Relaxed structures from a DFT study of gaseous MnH; name: manganese monohydride

They can include metastable forms and fragments. An ion may have rearranged or come apart. Learned potentials proposed many of the starting structures.

The neutral form of MnH (1 H and 1 Mn atoms, septet), relaxed in ωB97X-D3(BJ):
2
pbc="F F F"
Mn 0.37 0.778 0.15
H -0.37 -0.778 -0.15

The cation of MnH (1 H and 1 Mn atoms, charge +1, sextet), relaxed in ωB97X-D3(BJ):
2
pbc="F F F"
Mn 0.377 0.703 0.111
H -0.377 -0.703 -0.111

The anion of MnH (1 H and 1 Mn atoms, charge -1, sextet), relaxed in ωB97X-D3(BJ):
2
pbc="F F F"
Mn 0.4 0.792 0.162
H -0.4 -0.792 -0.162
